Relaxed structures: amorphous SiO2/HfO2 with an oxide layer of 50% B and 50% Ba

Each slab has the added oxide between SiO2 below and HfO2 above. Learned potentials melted, quenched and relaxed it. DFT then relaxed only its middle, for up to 12 steps.

A slab (B4Ba4Hf24O106Si24), relaxed in r2SCAN:
162
Lattice="10.5 0 0 0 10.5 0 0 0 29" pbc="T T F"
O 2.17 0.05 5.308
O 4.675 0.869 5.333
O 9.89 1.242 5.267
O 7.197 1.579 5.51
O 4.207 8.718 5.669
O 5.341 3.475 5.788
Si 3.661 10.243 5.937
Si 0.76 0.581 5.96
O 4.379 6.017 6.047
Si 5.706 1.906 6.053
O 2.787 3.875 6.149
Si 8.631 1.666 6.26
Si 4.265 4.461 6.502
Si 4.683 7.5 6.659
O 0.191 9.733 6.667
O 8.65 3.185 6.849
O 0.354 4.46 6.818
O 1.183 1.843 6.885
O 6.298 7.531 6.921
Si 1.56 3.396 7.097
O 8.454 5.859 7.224
O 8.646 0.603 7.502
Si 9.352 4.511 7.453
O 3.704 10.429 7.563
O 5.608 1.663 7.669
Si 7.62 7.162 7.808
O 8.622 8.437 7.805
Si 9.533 9.768 7.809
O 3.813 7.754 8.015
O 4.452 4.374 8.126
Si 4.726 0.668 8.593
O 2.054 3.38 8.642
O 9.582 4.357 9.049
Si 3.229 4.351 9.24
O 2.483 5.799 9.169
O 10.323 9.795 9.218
O 5.682 9.996 9.238
O 7.314 6.772 9.367
Si 3.342 7.138 9.4
O 3.964 1.394 9.816
O 4.796 6.734 9.897
O 8.644 2.361 10.307
Si 9.525 3.717 10.501
Si 6.227 6.838 10.549
O 2.601 8.005 10.518
Si 0.452 9.839 10.707
O 1.88 0.104 10.781
O 3.848 4.199 10.75
Si 5.938 9.835 10.825
O 7.19 0.286 11.191
Si 3.318 0.79 11.225
O 0.496 3.442 11.234
O 6.36 8.313 11.296
Si 8.509 1.171 11.383
O 9.853 0.289 11.499
O 0.493 8.478 11.541
O 6.022 5.634 11.616
O 4.538 10.148 11.601
O 9.135 4.788 11.701
Si 4.428 5.174 11.946
O 0.951 6.068 11.903
Si 1.816 7.443 11.906
Si 0.205 4.715 12.318
O 3.433 6.413 12.262
O 3.05 1.71 12.455
O 8.518 1.953 12.804
O 4.654 4.481 13.434
Ba 0.798 1.512 13.535
O 2.08 8.051 13.472
O 0.498 4.296 13.823
Ba 4.783 8.211 13.777
O 6.465 0.879 13.856
Si 7.566 2.082 14.094
O 6.985 3.551 14.267
O 6.576 6.23 14.275
Si 5.928 4.79 14.471
O 0.268 9.347 14.514
B 1.283 8.498 14.574
O 4.273 0.173 14.674
B 5.49 0.807 14.801
Ba 8.474 7.758 15.042
O 8.616 1.717 15.279
Ba 2.251 4.962 15.6
O 1.679 7.918 15.805
O 5.621 1.572 15.929
O 6.272 8.806 15.861
O 1.823 2.047 16.014
O 5.284 4.718 15.978
Hf 3.539 1.106 16.314
B 8.615 1.587 16.632
O 7.858 0.633 17.271
O 9.465 2.436 17.343
O 9.723 7.3 17.337
O 2.327 10.427 17.419
O 7.159 6.728 17.53
O 4.136 2.653 17.58
O 4.538 6.819 17.643
Hf 0.855 8.411 17.63
Hf 5.909 8.396 17.678
O 4.864 10.336 17.727
O 10.323 10.252 17.712
O 6.992 3.332 17.765
Hf 6.011 5.129 17.834
Hf 0.874 1.558 17.86
Hf 6.06 1.592 18.061
O 1.587 6.221 18.059
O 1.455 3.703 18.152
B 1.163 5.009 18.872
O 7.545 8.792 18.916
Hf 8.702 6.925 19.011
O 2.261 8.511 19.13
Hf 8.614 3.271 19.184
Hf 3.296 6.737 19.242
Hf 3.468 10.201 19.234
Hf 8.846 10.35 19.154
Hf 3.221 3.235 19.31
O 7.703 5.105 19.33
O 2.237 1.452 19.4
O 10.293 5.04 19.42
O 7.534 1.538 19.543
O 4.76 4.904 19.457
O 10.11 1.611 19.629
O 4.753 8.524 19.643
O 10.037 8.522 19.632
O 4.808 1.53 19.708
O 2.235 5.015 19.892
O 3.702 3.279 21.292
O 8.953 3.273 21.288
O 3.695 6.788 21.296
O 8.947 6.783 21.289
O 3.693 10.286 21.293
O 8.943 10.283 21.287
O 0.98 3.28 21.48
O 6.23 3.281 21.48
O 0.973 6.782 21.488
O 6.222 6.784 21.49
O 0.971 10.284 21.487
O 6.221 10.282 21.489
Hf 5.109 1.533 21.776
Hf 10.359 1.532 21.773
Hf 5.113 5.03 21.777
Hf 10.364 5.028 21.771
Hf 5.106 8.534 21.781
Hf 10.358 8.533 21.773
Hf 2.446 3.28 22.875
Hf 7.697 3.278 22.872
Hf 2.444 6.783 22.878
Hf 7.697 6.781 22.874
Hf 2.442 10.284 22.877
Hf 7.694 10.281 22.873
O 3.737 1.533 23.25
O 8.987 1.528 23.246
O 3.741 5.032 23.246
O 8.992 5.027 23.24
O 8.987 8.533 23.244
O 1.294 1.536 23.302
O 6.547 1.534 23.301
O 1.3 5.03 23.301
O 6.552 5.029 23.301
O 1.295 8.533 23.301
O 3.735 8.538 23.253
O 6.547 8.532 23.304

A slab (B4Ba4Hf24O106Si24), relaxed in r2SCAN:
162
Lattice="10.5 0 0 0 10.5 0 0 0 29" pbc="T T F"
O 2.688 8.373 5.166
O 5.634 8.903 5.206
O 8.114 7.74 5.263
O 8.917 5.226 5.498
O 0.233 7.231 5.487
O 9.83 2.774 5.711
O 2.514 5.866 5.836
O 7.098 3.295 5.915
Si 9.237 6.753 5.926
Si 4.132 8.754 5.868
O 1.936 1.716 5.986
Si 1.753 7.309 6.013
Si 7.04 8.724 6.01
O 4.581 2.198 6.176
Si 8.638 3.799 6.212
O 4.945 4.82 6.157
O 7.721 10.191 6.229
Si 0.407 1.832 6.538
O 3.812 10.216 6.476
O 10.269 0.332 6.582
Si 5.612 3.394 6.58
Si 3.354 1.25 6.687
Si 3.883 5.871 6.731
O 4.424 7.41 6.756
Si 8.854 0.055 7.342
O 9.16 6.843 7.549
O 6.888 8.104 7.532
O 1.863 7.658 7.633
O 8.757 3.938 7.838
O 0.353 2.418 8.076
O 8.46 1.379 8.192
O 5.71 3.415 8.184
O 3.043 1.366 8.256
O 3.432 5.638 8.286
Si 8.254 7.881 8.403
O 9.001 9.326 8.386
Si 9.342 2.672 8.67
Si 2.546 6.866 8.911
Si 3.094 1.645 9.807
Si 5.353 3.54 9.755
O 1.334 6.24 9.79
O 7.988 7.428 9.893
O 3.437 7.776 9.93
O 3.745 3.166 10.009
O 9.621 2.731 10.274
O 5.746 4.997 10.334
O 4.236 0.637 10.361
O 1.63 1.538 10.487
O 6.116 2.431 10.672
O 6.864 10.463 10.78
O 9.698 0.249 10.972
Si 0.091 1.615 11.103
Si 5.638 0.937 11.165
Si 0.86 6.207 11.366
Si 8.463 7.46 11.444
O 10.027 7.109 11.545
Si 3.551 7.662 11.555
Si 8.236 10.467 11.75
Si 6.011 5.597 11.87
O 0.688 4.783 12.001
O 4.805 6.722 12.015
O 7.492 6.292 12.064
O 2.201 6.917 12.113
O 8.273 8.877 12.171
O 3.677 9.089 12.263
Ba 3.103 4.094 12.476
O 0.271 2.044 12.635
O 5.093 0.835 12.713
O 8.001 1.088 12.833
O 5.891 4.414 12.904
Ba 8.512 3.493 13.161
Si 3.941 10.289 13.339
O 2.633 0.746 13.535
Hf 1.095 1.643 14.521
O 1.91 3.395 14.662
O 4.408 9.764 14.762
O 3.689 4.877 14.985
O 9.712 1.829 15.263
B 2.442 4.518 15.335
Ba 4.61 1.932 15.589
O 8.946 9.872 15.643
Ba 3.636 7.434 15.721
O 9.335 7.525 15.757
Si 8.73 0.922 16.154
O 7.222 1.536 16.238
O 1.64 5.223 16.161
O 1.876 1.213 16.3
B 9.032 8.713 16.354
O 8.121 5.628 16.532
B 9.227 6.418 16.615
O 10.181 6.287 17.618
O 5.652 3.331 17.718
O 5.563 6.966 17.678
O 8.737 8.687 17.716
O 9.056 0.931 17.784
Hf 6.716 5.132 17.939
O 0.412 3.283 18.021
O 2.922 3.388 17.96
O 2.737 6.764 18.064
O 3.382 10.105 18.101
Hf 1.66 1.681 18.22
Hf 1.484 5.095 18.163
O 6.22 10.327 18.301
Hf 7.031 1.806 18.351
O 1.097 10.094 18.483
Hf 6.808 8.389 18.565
O 8.005 3.686 18.652
B 2.302 9.552 18.823
O 7.66 6.431 19.194
Hf 4.225 3.407 19.481
Hf 4.084 6.798 19.483
Hf 9.679 3.191 19.619
O 5.319 5.149 19.567
Hf 9.577 6.964 19.557
Hf 9.687 10.258 19.558
Hf 4.582 10.444 19.678
O 5.49 1.783 19.759
O 10.479 5.129 19.834
O 0.266 1.508 19.858
O 2.966 1.588 19.908
O 5.285 8.483 19.885
O 2.722 8.798 19.913
O 8.18 1.532 20.049
O 2.774 5.073 19.984
O 0.066 8.53 20.014
O 8.045 8.818 20.081
O 3.923 3.393 21.658
O 9.175 3.385 21.661
O 3.929 6.885 21.659
O 9.178 6.888 21.658
O 3.928 10.383 21.661
O 9.177 10.384 21.66
O 1.404 6.888 21.85
O 1.398 3.386 21.856
O 6.649 3.386 21.855
O 6.653 6.887 21.858
O 1.402 10.386 21.856
O 6.652 10.385 21.852
Hf 2.514 1.637 22.145
Hf 7.766 1.636 22.144
Hf 2.517 5.137 22.142
Hf 7.765 5.136 22.144
Hf 2.521 8.637 22.144
Hf 7.77 8.636 22.145
Hf 5.178 3.386 23.242
Hf 10.428 3.385 23.244
Hf 5.183 6.886 23.244
Hf 10.435 6.886 23.24
Hf 5.185 10.384 23.242
Hf 10.432 10.384 23.244
O 3.888 1.642 23.613
O 9.137 1.637 23.617
O 3.885 5.139 23.619
O 9.138 5.139 23.615
O 3.894 8.635 23.618
O 9.144 8.637 23.618
O 1.078 1.635 23.671
O 6.328 1.635 23.667
O 1.079 5.137 23.666
O 6.327 5.135 23.669
O 1.085 8.635 23.667
O 6.335 8.637 23.67

A slab (B4Ba4Hf24O106Si24), relaxed in r2SCAN:
162
Lattice="10.5 0 0 0 10.5 0 0 0 29" pbc="T T F"
O 8.064 9.692 5.138
O 6.904 7.275 5.379
O 8.141 2.042 5.579
O 1.685 6.778 5.649
O 1.143 9.414 5.643
O 9.667 7.594 5.654
O 4.306 6.373 5.776
Si 8.178 8.204 5.843
O 1.596 1.596 5.957
O 2.412 4.269 6.017
Si 8.206 0.493 6.133
Si 0.683 7.931 6.177
O 10.346 3.455 6.332
Si 2.838 5.842 6.303
Si 5.647 7.048 6.431
Si 0.858 0.258 6.525
O 9.749 0.4 6.647
Si 1.409 3.101 6.59
Si 8.802 3.103 6.656
O 8.108 4.556 6.831
O 6.993 0.261 7.228
O 5.395 8.51 7.161
O 7.948 8.412 7.464
O 6.148 6.028 7.58
O 0.767 7.976 7.807
O 2.857 6.079 7.897
Si 6.639 9.309 7.896
O 1.36 10.481 8.048
O 8.52 2.298 8.052
Si 7.375 5.182 8.148
O 1.627 2.932 8.177
O 4.107 2.02 8.946
Si 0.899 9.18 8.898
O 6.852 3.969 9.082
O 8.306 6.059 9.156
Si 2.692 2.728 9.379
Si 7.723 2.651 9.429
Si 2.974 5.78 9.478
O 6.677 9.181 9.489
O 9.973 9.387 9.669
O 3.081 4.231 9.799
O 6.613 1.573 9.861
O 2.005 8.909 10.029
O 4.308 6.48 10.054
Si 5.017 1.437 10.165
O 1.723 6.377 10.345
O 4.68 10.359 10.357
O 8.806 2.941 10.611
O 2.169 1.915 10.678
Si 8.051 6.273 10.744
Si 5.901 9.458 10.89
O 8.299 7.82 11.148
Si 9.51 8.888 11.126
O 6.572 5.841 11.213
Si 1.709 7.787 11.151
Si 5.149 6.574 11.426
O 4.616 2.06 11.594
O 9.086 5.396 11.619
O 5.449 8.135 11.654
O 0.24 8.064 11.808
Si 9.263 3.805 11.912
O 6.747 10.264 12.004
Si 3.047 1.984 12.116
O 9.109 10.094 12.123
O 0.319 3.648 12.296
O 2.737 7.916 12.355
O 2.893 3.534 12.601
O 4.396 5.995 12.742
B 7.863 10.281 12.775
O 2.573 0.929 13.195
O 8.434 3.312 13.193
Si 1.566 4.104 13.264
O 1.733 5.735 13.331
Si 3.066 6.72 13.421
O 7.896 10.461 14.095
B 7.554 3.859 14.166
Ba 0.085 1.005 14.353
Ba 9.695 6.881 14.43
O 7.572 5.139 14.518
O 6.798 2.845 14.712
O 1.341 3.452 14.701
O 3.363 7.29 14.839
B 5.661 2.39 15.284
O 4.476 3.047 15.262
O 0.646 8.929 15.514
Ba 3.268 9.792 15.523
O 5.684 8.705 15.621
Ba 5.48 6.09 15.844
Hf 7.11 9.865 15.924
O 5.716 1.169 15.968
O 0.597 5.649 16.245
O 8.466 8.434 16.23
Hf 2.716 3.145 16.252
O 2.969 5.196 16.334
O 1.609 1.503 16.462
B 1.896 5.95 16.648
O 9.543 0.507 16.868
Hf 10.148 9.149 17.155
O 1.842 6.734 17.801
O 6.738 3.099 17.879
O 6.874 10.408 17.896
O 1.492 3.532 17.953
Hf 5.501 1.493 18.075
O 3.945 2.888 18.056
Hf 0.332 1.628 18.166
Hf 0.133 5.158 18.213
O 3.92 0.315 18.273
O 9.547 3.494 18.342
O 9.057 6.257 18.268
O 1.065 10.166 18.28
O 9.096 8.731 19.096
O 3.878 8.447 19.302
Hf 7.856 3.196 19.42
O 9.165 1.346 19.51
Hf 2.789 3.579 19.548
Hf 2.616 10.048 19.543
O 3.863 5.204 19.638
Hf 2.814 6.908 19.622
Hf 7.933 10.266 19.582
Hf 7.905 7.005 19.674
O 1.659 1.641 19.912
O 6.515 1.54 19.995
O 1.215 5.107 19.997
O 7.131 5.109 19.986
O 6.709 8.534 20.086
O 1.444 8.414 20.151
O 2.633 3.311 21.692
O 7.889 3.307 21.7
O 2.638 6.806 21.692
O 7.888 6.801 21.697
O 2.633 10.304 21.691
O 7.883 10.31 21.699
O 0.109 3.311 21.896
O 5.359 3.307 21.885
O 0.11 6.81 21.889
O 5.361 6.807 21.893
O 0.103 10.307 21.883
O 5.357 10.309 21.894
Hf 1.219 1.557 22.172
Hf 6.474 1.559 22.183
Hf 1.224 5.061 22.177
Hf 6.475 5.056 22.18
Hf 1.223 8.56 22.173
Hf 6.471 8.558 22.18
Hf 3.885 3.306 23.276
Hf 9.137 3.308 23.287
Hf 3.885 6.806 23.279
Hf 9.139 6.807 23.281
Hf 3.882 10.307 23.278
Hf 9.137 10.306 23.28
O 2.586 1.557 23.644
O 2.59 8.559 23.648
O 5.028 1.561 23.704
O 7.839 1.561 23.659
O 10.281 1.553 23.7
O 2.588 5.062 23.654
O 5.03 5.053 23.699
O 7.84 5.057 23.658
O 10.283 5.062 23.705
O 5.031 8.556 23.704
O 7.842 8.556 23.65
O 10.284 8.559 23.701

A slab (B4Ba4Hf24O106Si24), relaxed in r2SCAN:
162
Lattice="10.5 0 0 0 10.5 0 0 0 29" pbc="T T F"
O 3.106 8.949 5.069
O 0.48 10.253 5.098
O 5.95 8.423 5.221
O 4.925 0.256 5.55
Si 4.584 9.181 5.747
O 8.492 9.428 5.657
O 8.967 1.576 5.799
Si 1.683 9.349 5.793
O 7.892 6.78 5.896
Si 9.61 0.079 5.977
Si 7.364 8.308 6.065
O 0.907 7.991 6.186
O 6.48 2.259 6.313
O 8.209 4.13 6.489
O 10.202 5.732 6.608
Si 8.014 2.541 6.721
Si 5.309 1.259 6.754
Si 8.597 5.654 6.84
O 3.987 2.076 7.123
O 2.145 10.183 7.104
Si 0.682 6.831 7.264
O 4.511 8.769 7.341
O 10.131 0.107 7.534
O 2.105 6.207 7.636
O 7.072 8.589 7.648
O 5.833 0.377 8.017
Si 1.116 0.447 8.098
O 1.533 2.036 8.083
O 8.243 2.182 8.293
Si 3.064 2.583 8.321
Si 5.747 9.278 8.287
O 3.358 4.165 8.388
O 8.265 6.064 8.389
O 0.012 7.313 8.669
Si 2.675 5.5 8.956
Si 9.191 6.832 9.486
O 3.683 1.845 9.629
O 0.833 10.393 9.646
O 1.385 4.972 9.76
O 5.502 8.837 9.767
Si 7.96 1.964 9.868
O 3.632 6.34 9.972
O 8.667 0.536 10.125
O 6.378 2.086 10.219
O 8.233 7.927 10.173
Si 10.127 0.133 10.748
O 9.73 5.958 10.747
Si 4.819 1.795 10.798
O 8.727 3.021 10.907
Si 0.727 5.46 11.155
Si 5.246 9.269 11.293
O 4.767 0.291 11.413
O 0.178 1.41 11.592
Si 3.383 6.776 11.583
O 1.733 6.608 11.739
Si 8.223 8.523 11.693
O 9.616 9.417 11.736
O 4.027 8.302 11.771
O 4.523 2.877 11.896
O 0.556 4.055 11.943
Ba 6.226 4.744 11.881
Si 9.992 2.829 11.982
O 6.744 9.19 11.956
O 4.12 5.876 12.642
O 8.212 7.32 12.756
O 9.567 2.771 13.501
O 10.322 6.232 13.972
O 7.828 5.164 14.084
Si 8.792 6.503 14.057
Ba 3.437 2.857 14.265
O 5.576 4.049 14.264
Si 9.281 2.554 15.088
O 7.667 2.68 15.15
Si 6.945 4.115 15.05
O 1.941 0.143 15.412
O 8.259 7.348 15.369
O 9.678 1.05 15.462
O 4.285 0.416 15.734
B 3.13 10.107 15.809
Ba 1.347 6.352 15.883
Ba 5.376 6.837 15.932
O 10.027 3.661 16.022
O 3.227 4.54 16.283
O 3.244 8.877 16.377
O 6.79 4.729 16.513
B 8.755 7.993 16.494
O 9.921 8.699 16.453
O 6.326 9.763 16.47
Hf 0.352 0.037 16.63
B 5.221 10.479 16.683
O 7.971 7.799 17.626
O 0.658 1.821 17.716
O 4.88 0.151 18.052
O 8.275 2.583 18.092
O 5.1 2.855 18.118
Hf 10.136 3.627 18.078
Hf 3.469 4.138 18.172
O 1.824 7.437 18.168
O 1.372 4.731 18.337
O 5.048 5.449 18.267
O 5.007 8.093 18.299
O 1.476 10.132 18.336
O 8.669 5.12 18.356
Hf 6.793 4.049 18.471
Hf 6.734 9.231 18.502
Hf 3.114 8.955 18.606
O 8.751 10.174 18.598
O 3.014 2.461 19.421
B 9.649 9.497 19.449
Hf 1.414 1.26 19.618
O 9.835 8.187 19.606
Hf 4.905 1.486 19.681
Hf 8.537 6.579 19.733
Hf 8.392 1.503 19.787
Hf 1.602 6.311 19.765
Hf 5.058 6.715 19.839
O 10.2 2.543 19.906
O 6.853 7.83 19.978
O 6.645 0.084 20.08
O 6.679 2.596 20.057
O 3.297 5.194 20.139
O 3.282 0.02 20.17
O 6.776 5.305 20.183
O 3.266 7.733 20.187
O 10.262 5.566 20.306
O 10.239 10.45 20.276
O 1.49 1.206 21.881
O 4.992 1.206 21.885
O 8.492 1.207 21.885
O 1.493 6.458 21.89
O 4.992 6.454 21.888
O 8.495 6.458 21.887
O 1.495 3.931 22.08
O 4.994 3.927 22.081
O 8.495 3.931 22.085
O 1.495 9.179 22.083
O 4.995 9.177 22.079
O 8.493 9.179 22.081
Hf 3.245 5.045 22.37
Hf 6.744 5.043 22.37
Hf 10.244 5.046 22.372
Hf 3.245 10.292 22.365
Hf 6.745 10.294 22.368
Hf 10.243 10.294 22.366
Hf 1.494 2.456 23.467
Hf 4.993 2.455 23.471
Hf 8.494 2.456 23.471
Hf 1.493 7.708 23.475
Hf 4.994 7.706 23.471
Hf 8.493 7.707 23.472
O 3.244 1.16 23.836
O 6.745 1.16 23.842
O 10.243 1.161 23.838
O 3.245 6.411 23.843
O 6.744 6.411 23.841
O 10.243 6.412 23.846
O 3.244 3.602 23.895
O 6.743 3.601 23.897
O 10.247 3.601 23.895
O 3.245 8.853 23.896
O 6.742 8.852 23.896
O 10.243 8.854 23.895

A slab (B4Ba4Hf24O106Si24), relaxed in r2SCAN:
162
Lattice="10.5 0 0 0 10.5 0 0 0 29" pbc="T T F"
O 5.563 3.87 5.121
O 8.309 4.967 5.135
O 2.836 3.386 5.355
O 0.028 6.51 5.394
O 0.514 9.245 5.51
O 0.252 3.848 5.618
O 1.137 1.319 5.812
Si 7.028 4.199 5.822
Si 9.777 5.136 5.856
O 6.629 0.207 6.015
O 9.182 0.542 6.034
O 7.637 2.713 6.031
Si 4.324 3.213 5.997
O 4.456 1.588 6.125
Si 1.472 2.885 6.091
Si 0.607 7.782 6.224
O 4.326 9.26 6.174
Si 0.201 0.11 6.345
Si 7.81 1.194 6.53
O 2.194 7.564 6.542
Si 5.103 0.162 6.567
O 6.644 5.121 7.117
Si 3.623 8.075 7.113
O 4.559 6.758 7.327
O 4.365 4.037 7.419
O 9.522 5.233 7.444
O 10.154 7.907 7.548
O 1.792 2.909 7.683
Si 5.218 5.362 7.886
O 0.399 10.289 7.967
O 7.838 1.337 8.132
O 5.194 0.178 8.175
O 3.38 8.829 8.539
Si 10.381 8.952 8.78
Si 9.55 4.707 8.988
Si 1.851 3.596 9.114
O 8.251 3.773 9.275
Si 4.463 9.759 9.314
O 0.275 3.741 9.422
Si 8.054 2.151 9.526
O 5.385 5.404 9.473
O 2.388 5.066 9.617
O 9.028 9.247 9.655
O 0.845 8.2 9.832
O 2.861 2.612 9.858
O 9.74 6.002 9.969
O 5.519 8.835 10.102
O 9.453 1.607 10.174
O 3.586 0.1 10.352
O 6.739 1.959 10.467
Si 0.15 7.069 10.793
Si 3.073 1.484 10.965
Si 5.409 5.506 11.084
Si 2.403 5.291 11.246
Si 8.887 9.187 11.286
O 1.501 1.142 11.416
Si 10.364 1.335 11.502
O 1.392 6.496 11.64
O 6.292 6.777 11.552
Si 5.936 8.407 11.63
O 6.004 4.152 11.733
O 3.897 5.711 11.671
Si 5.962 2.481 11.84
O 9.648 7.838 11.806
O 4.354 2.015 11.86
O 7.398 9.156 11.869
O 9.638 10.444 11.987
O 1.875 4.015 12.081
O 10.109 2.604 12.491
O 4.918 8.766 12.758
O 6.797 2.129 13.138
Si 0.786 3.512 13.245
O 1.745 2.466 14.077
Ba 7.897 4.569 14.072
O 0.139 4.691 14.065
O 0.362 0.447 14.207
Ba 2.975 8.698 14.179
Ba 8.354 0.542 14.47
B 1.385 1.183 14.541
O 2.403 0.553 15.325
O 5.736 5.133 15.322
Ba 3.187 4.676 15.701
O 3.815 7.382 16.036
O 8.342 2.671 16.075
O 3.959 2.089 16.29
O 0.291 2.573 16.35
B 6.196 5.885 16.326
O 7.368 6.622 16.288
B 2.963 1.198 16.385
B 9.537 2.971 16.636
O 5.537 5.903 17.594
O 2.474 0.919 17.683
O 6.037 0.901 17.948
O 9.421 3.571 17.939
O 2.264 6.128 17.905
O 9.586 6.238 17.993
Hf 4.086 7.445 17.963
O 5.977 8.528 18.016
O 2.333 8.696 18.015
O 9.473 8.741 17.961
O 9.436 1.06 18.1
O 2.52 3.42 18.129
O 5.989 3.414 18.113
Hf 7.843 7.455 18.119
Hf 0.773 2.186 18.346
Hf 4.361 2.191 18.345
Hf 7.655 2.124 18.397
Hf 0.702 7.39 18.453
Hf 5.852 4.873 19.503
Hf 9.43 4.885 19.542
O 7.592 5.976 19.502
Hf 2.503 10.008 19.523
Hf 5.961 9.96 19.479
Hf 9.442 10.095 19.522
Hf 2.456 4.871 19.552
O 4.166 6.014 19.638
O 0.825 0.683 19.694
O 4.179 0.702 19.677
O 7.67 0.69 19.835
O 0.62 3.459 19.942
O 0.698 5.992 19.921
O 4.177 8.708 19.923
O 7.742 8.686 19.928
O 4.228 3.477 20.007
O 7.782 3.453 19.981
O 0.669 8.693 20.01
O 2.443 9.849 21.637
O 5.947 9.846 21.636
O 9.446 9.85 21.637
O 2.452 4.599 21.65
O 5.95 4.598 21.65
O 9.453 4.604 21.656
O 2.447 2.072 21.841
O 5.95 2.071 21.839
O 9.449 2.076 21.845
O 2.451 7.319 21.834
O 5.949 7.317 21.834
O 9.45 7.322 21.842
Hf 0.7 3.19 22.138
Hf 4.199 3.187 22.13
Hf 7.699 3.19 22.135
Hf 0.701 8.438 22.118
Hf 4.2 8.436 22.116
Hf 7.698 8.435 22.12
Hf 2.446 0.597 23.225
Hf 5.947 0.597 23.223
Hf 9.446 0.597 23.226
Hf 2.453 5.853 23.232
Hf 5.95 5.851 23.233
Hf 9.452 5.854 23.238
O 0.707 4.557 23.613
O 4.202 4.556 23.605
O 7.7 4.556 23.61
O 0.695 9.803 23.593
O 4.197 9.804 23.588
O 7.696 9.803 23.593
O 0.697 1.744 23.659
O 4.197 1.745 23.654
O 7.696 1.744 23.658
O 0.704 7 23.652
O 4.201 7.001 23.653
O 7.698 6.999 23.654

A slab (B4Ba4Hf24O106Si24), relaxed in r2SCAN:
162
Lattice="10.5 0 0 0 10.5 0 0 0 29" pbc="T T F"
O 8.124 0.929 5.132
O 9.106 3.44 5.333
O 7.974 6.078 5.276
O 7.489 8.835 5.349
O 5.513 0.102 5.446
O 0.269 1.223 5.404
Si 9.298 1.867 5.771
Si 7.098 10.354 5.794
O 2.879 0.58 5.945
O 4.642 2.486 6.037
Si 7.268 7.373 6.03
Si 8.251 4.642 6.055
O 5.643 7.14 6.07
O 1.047 9.253 6.209
Si 1.318 0.357 6.325
Si 4.408 0.924 6.329
O 6.774 4.021 6.255
O 4.247 4.987 6.292
O 2.831 7.26 6.388
Si 5.257 3.793 6.724
Si 4.265 6.544 6.712
Si 1.547 7.996 7.115
O 7.22 0.104 7.406
O 9.171 1.807 7.391
O 9.016 5.047 7.444
O 0.276 7.023 7.398
O 8.074 7.434 7.463
O 4.71 0.629 7.919
O 1.049 0.831 7.862
Si 9.333 6.546 8.018
O 5.75 8.758 8.223
O 5.366 3.629 8.336
O 4.401 6.579 8.334
Si 10.263 1.562 8.543
O 2.059 8.61 8.523
Si 6.03 10.327 8.46
O 2.837 3.448 8.896
O 0.211 2.961 9.22
Si 5.106 7.7 9.245
Si 4.322 3.795 9.542
O 9.217 6.644 9.605
O 9.754 0.467 9.681
O 6.402 0.271 9.957
Si 1.627 3.146 9.979
Si 2.448 8.446 10.084
O 4.055 8.476 10.179
O 6.209 7.214 10.301
O 4.026 5.183 10.376
O 5.101 2.912 10.655
O 2.032 6.998 10.734
O 1.976 1.818 10.78
O 1.93 9.712 10.865
O 1.57 4.434 10.979
O 9.947 8.534 11.095
Si 9.741 10.174 11.119
Si 2.687 5.589 11.208
Si 9.152 7.069 11.167
Si 6.711 0.179 11.54
O 7.532 4.024 11.532
Si 1.851 0.55 11.802
Si 6.316 7.731 11.847
O 8.291 10.466 11.805
Si 6.155 3.188 11.854
O 9.436 5.611 11.866
B 8.817 4.346 12.09
O 7.89 7.529 12.099
O 5.99 9.325 12.107
O 0.231 0.416 12.18
O 6.437 1.604 12.331
O 3.129 5.575 12.781
O 5.486 6.765 12.816
O 9.44 3.489 12.882
O 2.865 0.659 12.967
O 5.381 4.058 12.98
Si 4.651 5.473 13.454
Ba 8.891 1.59 14.4
O 9.968 7.138 14.545
Ba 0.675 4.75 14.552
O 4.75 5.561 15.008
B 9.703 8.155 15.213
Ba 3.262 0.891 15.335
O 0.581 0.765 15.399
Ba 7.156 6.205 15.461
O 8.982 3.967 15.846
O 9.185 9.083 15.907
O 2.141 3.273 15.967
O 5.233 8.574 16.035
O 2.746 8.694 15.994
B 3.959 8.213 16.353
B 0.324 0.849 16.677
O 10.286 1.917 17.372
O 3.885 7.557 17.643
O 0.577 10.302 17.637
O 4.13 2.335 17.709
O 7.309 2.405 17.724
O 7.482 7.623 17.696
Hf 2.374 3.681 17.805
Hf 9.054 3.663 17.775
O 0.477 4.732 17.816
O 7.268 4.946 17.781
O 0.386 7.7 17.78
O 4.037 4.878 17.858
O 3.932 10.111 17.907
O 7.429 10.14 17.862
Hf 2.139 8.817 18.08
Hf 9.128 8.807 18.107
Hf 5.771 8.903 18.086
Hf 5.68 3.568 18.268
O 2.044 2.135 19.145
Hf 3.903 1.012 19.311
Hf 7.431 1.077 19.32
Hf 0.428 6.175 19.285
Hf 3.912 6.241 19.342
Hf 7.44 6.264 19.337
Hf 0.323 1.086 19.373
O 2.197 7.397 19.515
O 5.666 7.419 19.481
O 9.154 2.211 19.564
O 9.16 7.411 19.573
O 5.677 2.175 19.709
O 9.134 4.912 19.663
O 9.254 10.121 19.702
O 2.206 4.909 19.765
O 5.686 4.896 19.831
O 2.106 10.138 19.756
O 5.676 10.161 19.767
O 0.42 0.775 21.437
O 3.919 0.782 21.433
O 7.42 0.782 21.435
O 0.423 6.025 21.44
O 3.92 6.033 21.438
O 7.419 6.034 21.441
O 0.422 3.499 21.631
O 3.921 3.507 21.634
O 7.424 3.508 21.628
O 0.42 8.749 21.622
O 3.921 8.755 21.636
O 7.419 8.756 21.634
Hf 2.17 4.62 21.923
Hf 5.672 4.625 21.919
Hf 9.174 4.622 21.922
Hf 2.169 9.869 21.915
Hf 5.67 9.872 21.921
Hf 9.171 9.871 21.916
Hf 0.42 2.031 23.022
Hf 3.919 2.034 23.019
Hf 7.421 2.038 23.018
Hf 0.42 7.286 23.02
Hf 3.92 7.284 23.024
Hf 7.42 7.287 23.025
O 2.169 0.739 23.387
O 5.667 0.744 23.39
O 9.169 0.741 23.389
O 5.673 3.184 23.443
O 9.171 3.183 23.448
O 2.173 5.992 23.395
O 5.668 5.993 23.393
O 9.171 5.993 23.393
O 2.165 8.434 23.446
O 9.174 8.436 23.445
O 2.168 3.181 23.451
O 5.671 8.435 23.452
